Relaxed structures: Pm-3m TiRu(111) on Im-3m Mo(111)

1 cell of TiRu(111) on 1 of Mo(111), with [1-10] along [10-1]; the film is strained by +2.8% and +2.8% in the plane and −2.2% along its normal. The learned potential PET-MAD placed the film on the substrate, for up to three pairs of terminations. DFT then relaxed up to 6 Å on each side of the interface, with the rest of the substrate held and the rest of the film rigid, and the same atoms of each slab alone.

The interface (13 Mo, 7 Ru and 7 Ti atoms), relaxed in r2SCAN+rVV10:
27
Lattice="4.4531 0 0 -2.2266 3.8565 0 0 0 35.84" pbc="T T F"
Mo -2.221 3.851 6.667
Mo 2.231 1.283 7.386
Mo 0.003 2.567 8.111
Mo -2.224 3.853 9.105
Mo 2.229 1.284 10.001
Mo 0.001 2.57 10.893
Mo 0 0 11.848
Mo 2.23 1.283 12.746
Mo 0.017 2.561 13.655
Mo -2.226 3.856 14.549
Mo 2.259 1.267 15.425
Mo 0.013 2.563 16.353
Mo -2.193 3.836 17.22
Ru 2.238 1.278 18.147
Ti 0.027 2.554 19.028
Ru -2.204 3.843 19.867
Ti 2.253 1.269 20.747
Ru 0.028 2.554 21.586
Ti -2.197 3.839 22.475
Ru 2.258 1.267 23.306
Ti 0.031 2.552 24.171
Ru -2.196 3.837 25.045
Ti 2.257 1.267 25.932
Ru 0.029 2.552 26.778
Ti -2.197 3.839 27.699
Ru 2.256 1.265 28.359
Ti 0.03 2.552 29.181

The slab of Im-3m Mo(111) alone (13 Mo atoms), relaxed in r2SCAN+rVV10:
13
Lattice="4.4531 0 0 -2.2266 3.8565 0 0 0 24" pbc="T T F"
Mo -2.221 3.851 6.826
Mo 2.231 1.283 7.545
Mo 0.003 2.567 8.27
Mo -2.224 3.853 9.264
Mo 2.229 1.284 10.16
Mo 0.001 2.57 11.052
Mo 0 0 12.007
Mo 2.237 1.279 12.918
Mo 0.01 2.565 13.842
Mo -2.21 3.847 14.726
Mo 2.262 1.265 15.727
Mo 0.018 2.561 16.451
Mo -2.189 3.835 17.18

The strained slab of Pm-3m TiRu(111) alone (7 Ru and 7 Ti atoms), relaxed in r2SCAN+rVV10:
14
Lattice="4.4531 0 0 -2.2266 3.8565 0 0 0 24" pbc="T T F"
Ru 2.195 1.3 6.594
Ti -0.014 2.574 7.259
Ru 4.428 0.01 8.089
Ti 2.208 1.292 8.894
Ru -0.016 2.575 9.795
Ti 4.438 0.004 10.641
Ru 2.214 1.288 11.518
Ti -0.012 2.573 12.383
Ru 4.44 0.002 13.257
Ti 2.214 1.288 14.144
Ru -0.014 2.573 14.99
Ti 4.439 0.004 15.911
Ru 2.213 1.287 16.571
Ti -0.014 2.574 17.393

The interface (13 Mo, 7 Ru and 7 Ti atoms), relaxed in r2SCAN+rVV10:
27
Lattice="4.4531 0 0 -2.2266 3.8565 0 0 0 35.84" pbc="T T F"
Mo -2.221 3.851 6.693
Mo 2.231 1.283 7.413
Mo 0.003 2.567 8.137
Mo -2.224 3.853 9.132
Mo 2.229 1.284 10.028
Mo 0.001 2.57 10.919
Mo 0 0 11.874
Mo 2.231 1.283 12.792
Mo 0.006 2.567 13.656
Mo -2.224 3.854 14.593
Mo 2.244 1.275 15.444
Mo 0.011 2.564 16.412
Mo -2.201 3.841 17.247
Ti 2.244 1.274 18.232
Ru 0.028 2.553 19.068
Ti -2.207 3.844 19.95
Ru 2.251 1.27 20.817
Ti 0.023 2.556 21.669
Ru -2.2 3.84 22.523
Ti 2.255 1.267 23.376
Ru 0.029 2.553 24.241
Ti -2.198 3.838 25.139
Ru 2.255 1.267 25.969
Ti 0.027 2.552 26.891
Ru -2.199 3.839 27.654
Ti 2.253 1.264 28.538
Ru 0.03 2.553 29.159

The strained slab of Pm-3m TiRu(111) alone (7 Ru and 7 Ti atoms), relaxed in r2SCAN+rVV10:
14
Lattice="4.4531 0 0 -2.2266 3.8565 0 0 0 24" pbc="T T F"
Ti 2.212 1.289 6.612
Ru -0.008 2.57 7.414
Ti 4.443 0.001 8.107
Ru 2.214 1.287 9.015
Ti -0.011 2.571 9.89
Ru 4.438 0.003 10.75
Ti 2.217 1.285 11.607
Ru -0.01 2.57 12.472
Ti 2.216 3.855 13.369
Ru 2.216 1.284 14.2
Ti -0.011 2.569 15.122
Ru 4.442 0 15.884
Ti 2.215 1.281 16.769
Ru -0.008 2.57 17.39
